Relaxed point defects in ZrI4O12 (P4/n)

Each is one defect in a periodic cell, named by the atoms that it adds and removes. Nearby atoms may have rearranged, and its site needn't be the most stable one. Unless it was free, the lattice is the bulk crystal's, which may come from another functional.

F in place of one O atom (FI16O47Zr4, charge +1), loosely relaxed in r2SCAN+rVV10:
68
Lattice="0 8.3749 -7.3579 8.3749 0 -7.3579 -8.3749 0 -7.3579" pbc="T T T"
I -0.014 8.091 -20.138
O -1.309 8.3 -18.879
O 0.054 5.374 -18.679
O 1.212 8.311 -18.089
I 0.259 4.182 -16.656
O 5.664 7.97 -16.359
O -1.491 4.597 -16.341
O -0.309 6.911 -16.287
O -2.734 7.99 -16.347
O 2.791 3.776 -15.467
O 0.269 2.952 -15.235
Zr -2.119 6.302 -15.145
Zr 2.109 2.077 -14.284
O 7.11 8.077 -14.152
O -1.295 8.054 -14.064
O -2.85 4.525 -14.036
O -0.42 5.559 -13.897
O -3.728 7.008 -13.896
O 4.671 6.977 -13.884
O 0.391 1.478 -13.058
O -4.552 2.725 -13.073
O 3.8 2.702 -13.071
O 1.48 3.843 -13.053
I -0.291 4.085 -12.82
I 4.217 4.457 -12.777
I -4.135 4.464 -12.691
I -0.018 8.125 -12.731
O 5.484 4.225 -11.497
O -1.29 8.372 -11.457
O -2.851 4.173 -11.444
O -0.05 5.3 -11.363
O -4.218 7.162 -11.353
O 4.18 7.157 -11.36
O -4.176 1.278 -10.666
O -5.393 4.174 -10.685
O 2.946 4.258 -10.716
O 1.216 8.374 -10.678
O 4.148 1.31 -10.571
O 0.043 2.842 -10.581
I 0.245 4.342 -9.612
I -4.473 0.016 -9.389
I 0 0.261 -9.43
I 4.156 3.925 -9.405
I 3.915 0.021 -9.312
I -4.202 3.909 -9.343
O -1.45 4.561 -9.025
O -3.851 5.659 -8.976
O -0.321 6.853 -9.006
O 4.471 5.657 -8.926
O 1.368 0.558 -8.212
O 2.771 3.681 -8.194
O -7.05 0.44 -8.118
O -4.558 1.341 -8.086
F 0.319 2.966 -7.974
O 3.912 1.27 -7.942
Zr -2.106 6.28 -7.78
Zr 2.141 2.087 -6.897
O -2.896 4.459 -6.779
O -0.505 5.576 -6.492
O -5.649 0.325 -5.768
O 1.465 3.872 -5.778
O 2.73 0.328 -5.737
O 0.392 1.491 -5.739
I -3.917 0.002 -5.304
I 4.481 0.007 -5.313
I -0.265 4.185 -5.293
O 0.033 2.855 -3.157
I -0.021 0.255 -2.015

F in place of one O atom (FI16O47Zr4, charge -1), loosely relaxed in r2SCAN+rVV10:
68
Lattice="0 8.3749 -7.3579 8.3749 0 -7.3579 -8.3749 0 -7.3579" pbc="T T T"
I -0.029 7.997 -19.963
O -0.031 5.488 -18.826
I 0.224 4.209 -16.594
O -1.552 4.652 -16.508
O -2.654 8.011 -16.371
O 5.764 7.975 -16.323
O -0.252 7.167 -16.218
O 0.196 2.882 -15.299
Zr -2.103 6.292 -15.2
O -0.246 5.366 -14.442
Zr 2.089 2.12 -14.265
O -3.989 7.096 -14.208
O 4.389 7.058 -14.194
O -2.789 4.716 -13.875
O 5.581 4.666 -13.846
O -1.514 7.699 -13.708
O 6.798 7.685 -13.612
O 0.234 1.286 -13.32
O -4.495 2.758 -13.077
O 3.822 2.786 -13.097
O 1.432 3.826 -13.103
I -0.386 4.135 -12.967
I -3.961 8.327 -12.835
I 4.456 8.313 -12.844
I -4.198 4.499 -12.639
I 4.179 4.512 -12.637
I 0.009 7.829 -12.61
O -0.521 5.605 -11.936
O -4.162 7.072 -11.558
O 4.303 7.078 -11.537
O -2.951 4.161 -11.352
O -1.203 0.094 -11.268
O 5.37 4.157 -11.318
O -1.16 8.168 -11.225
O -0.07 3.206 -10.958
O 1.24 0.11 -10.787
O -5.396 4.223 -10.711
O 1.292 8.121 -10.721
O 2.879 4.154 -10.628
O -4.269 1.348 -10.462
O 4.188 1.297 -10.46
I 0.4 4.461 -9.633
I 0.031 0.483 -9.458
I -4.162 3.867 -9.415
I 4.13 3.851 -9.325
I 3.999 0.04 -9.182
I -4.432 0.076 -9.196
O -1.403 4.807 -9.13
O -3.867 5.586 -8.9
O 4.45 5.599 -8.914
O -0.17 7.157 -8.587
O -6.736 0.736 -8.442
O 1.527 0.728 -8.352
O -5.6 3.644 -8.232
O 2.784 3.658 -8.066
O -4.345 1.291 -7.8
O 4.006 1.262 -7.801
Zr -2.041 6.23 -7.791
F 0.152 2.741 -7.417
Zr 2.04 2.065 -6.781
O -0.254 5.416 -6.722
O -5.729 0.398 -5.703
O 2.677 0.353 -5.662
O 0.301 1.208 -5.644
O 1.524 3.752 -5.545
I -0.243 4.182 -5.364
O 0.059 2.947 -3.184
I 0.094 0.35 -2.117

F in place of one O atom (FI16O47Zr4, atomic moments summing to 0.8 μB), loosely relaxed in r2SCAN+rVV10:
68
Lattice="0 8.3749 -7.3579 8.3749 0 -7.3579 -8.3749 0 -7.3579" pbc="T T T"
I -0.019 8.018 -19.952
O -0.027 5.462 -18.837
I 0.228 4.177 -16.601
O -1.541 4.626 -16.452
O -2.679 7.993 -16.387
O 5.735 7.962 -16.348
O -0.283 7.091 -16.225
O 0.179 2.913 -15.239
Zr -2.112 6.303 -15.198
Zr 2.092 2.101 -14.251
O -0.22 5.421 -14.345
O -3.988 7.106 -14.205
O 4.392 7.091 -14.183
O 5.619 4.722 -13.802
O -2.693 4.779 -13.781
O -1.515 7.726 -13.719
O 6.836 7.736 -13.669
O 0.256 1.326 -13.246
O -4.464 2.817 -13.168
O 3.854 2.815 -13.137
O 1.462 3.793 -13.055
I -0.328 4.179 -12.969
I -3.949 8.331 -12.824
I 4.445 8.335 -12.817
I -4.17 4.53 -12.625
I 4.17 4.539 -12.638
I -0.007 7.946 -12.617
O -0.264 5.53 -11.764
O -4.138 7.067 -11.552
O 4.269 7.077 -11.535
O -1.215 0.071 -11.271
O -2.951 4.153 -11.317
O 5.37 4.184 -11.313
O -1.2 8.292 -11.261
O 1.231 0.038 -10.766
O -5.403 4.222 -10.74
O 2.904 4.237 -10.701
O 1.246 8.248 -10.741
O 0.093 3.026 -10.583
O -4.282 1.323 -10.492
O 4.152 1.286 -10.493
I 0.341 4.476 -9.52
I 0.031 0.42 -9.43
I -4.194 3.846 -9.419
I 4.133 3.843 -9.399
I 3.967 0.031 -9.209
I -4.451 0.063 -9.213
O -1.439 4.722 -9.086
O -3.889 5.558 -8.874
O 4.438 5.558 -8.855
O -0.215 7.07 -8.732
O -6.818 0.675 -8.372
O 1.531 0.609 -8.316
O -5.665 3.617 -8.273
O 2.695 3.594 -8.234
O -4.379 1.291 -7.834
O 3.994 1.267 -7.838
Zr -2.085 6.269 -7.764
F 0.22 2.746 -7.687
Zr 2.077 2.07 -6.857
O -0.255 5.425 -6.757
O 0.276 1.296 -5.753
O -5.716 0.403 -5.682
O 2.676 0.396 -5.657
O 1.503 3.747 -5.633
I -0.251 4.196 -5.396
O 0.059 2.895 -3.157
I 0.041 0.357 -2.092
